Relaxed structures: Fm-3m Au(111) on R-3m Sb(0001)

7 cells of Au(111) on 3 of Sb(0001), with [2-31] along [10-10]; the film is strained by −2.5% and −2.5% in the plane and +3.4% along its normal. The learned potential PET-MAD placed the film on the substrate, for up to three pairs of terminations. DFT then relaxed up to 6 Å on each side of the interface, with the rest of the substrate held and the rest of the film rigid, and the same atoms of each slab alone.

The interface (Au35Sb24), relaxed in r2SCAN+rVV10:
59
Lattice="0 7.4992 0 -6.4945 -3.7496 0 0 0 38.4" pbc="T T F"
Sb -6.494 -3.745 6.574
Sb -4.329 0.005 6.574
Sb -2.164 3.755 6.574
Sb -4.327 -2.495 8.076
Sb -6.492 1.255 8.076
Sb -2.162 1.255 8.076
Sb -6.49 -1.246 10.395
Sb -2.16 -1.246 10.395
Sb -4.325 2.503 10.395
Sb -4.33 0 11.885
Sb 0 0 11.885
Sb -2.165 3.75 11.885
Sb -4.33 -2.5 14.147
Sb -2.165 1.25 14.147
Sb 0 4.999 14.147
Sb -2.167 -1.24 15.676
Sb -4.317 2.496 15.673
Sb -0.009 2.494 15.675
Sb -4.362 -0.028 17.869
Sb -6.451 3.724 17.867
Sb -2.159 3.793 17.87
Sb -2.16 1.248 19.264
Sb -4.331 -2.501 19.511
Sb -6.489 1.25 19.504
Au -5.883 -1.939 21.919
Au -3.079 -1.418 21.925
Au -4.941 0.722 21.939
Au -2.166 1.262 21.938
Au -4.031 3.391 21.926
Au -1.244 3.94 21.936
Au -0.309 6.623 21.937
Au -4.618 -0.887 24.404
Au -1.836 -0.352 24.39
Au -6.471 1.255 24.448
Au -3.685 1.793 24.392
Au -0.903 2.326 24.387
Au -5.548 3.93 24.405
Au -2.76 4.468 24.403
Au -6.148 -0.379 26.837
Au -3.365 0.156 26.837
Au -0.581 0.692 26.837
Au -5.22 2.299 26.837
Au -2.437 2.835 26.837
Au -4.292 4.977 26.837
Au -1.509 5.513 26.837
Au -5.835 -1.988 29.298
Au -3.051 -1.453 29.298
Au -4.907 0.69 29.298
Au -2.124 1.226 29.298
Au -3.979 3.368 29.298
Au -1.196 3.904 29.298
Au -0.268 6.582 29.298
Au -4.6 -0.917 31.821
Au -1.817 -0.381 31.821
Au -6.456 1.226 31.821
Au -3.672 1.761 31.821
Au -0.889 2.297 31.821
Au -5.528 3.904 31.821
Au -2.745 4.44 31.821

The strained slab of Fm-3m Au(111) alone (Au35), relaxed in r2SCAN+rVV10:
35
Lattice="0 7.4992 0 -6.4945 -3.7496 0 0 0 23.04" pbc="T T F"
Au -5.875 -1.948 6.583
Au -3.091 -1.412 6.582
Au -4.947 0.73 6.585
Au -2.164 1.266 6.585
Au -4.019 3.409 6.582
Au -1.236 3.945 6.584
Au -0.308 6.623 6.583
Au -4.636 -0.866 9.088
Au -1.853 -0.33 9.087
Au -6.492 1.277 9.089
Au -3.709 1.813 9.087
Au -0.925 2.348 9.087
Au -5.564 3.955 9.088
Au -2.781 4.491 9.088
Au -4.319 -2.47 11.527
Au -6.175 -0.328 11.527
Au -3.391 0.208 11.527
Au -0.608 0.744 11.527
Au -5.247 2.351 11.527
Au -2.463 2.886 11.527
Au -1.536 5.565 11.527
Au -5.862 -1.936 13.987
Au -3.078 -1.401 13.987
Au -4.934 0.742 13.987
Au -2.15 1.277 13.987
Au -4.006 3.42 13.987
Au -1.223 3.956 13.987
Au -0.295 6.634 13.987
Au -4.627 -0.865 16.511
Au -1.844 -0.329 16.511
Au -6.482 1.278 16.511
Au -3.699 1.813 16.511
Au -0.916 2.349 16.511
Au -5.555 3.956 16.511
Au -2.771 4.492 16.511
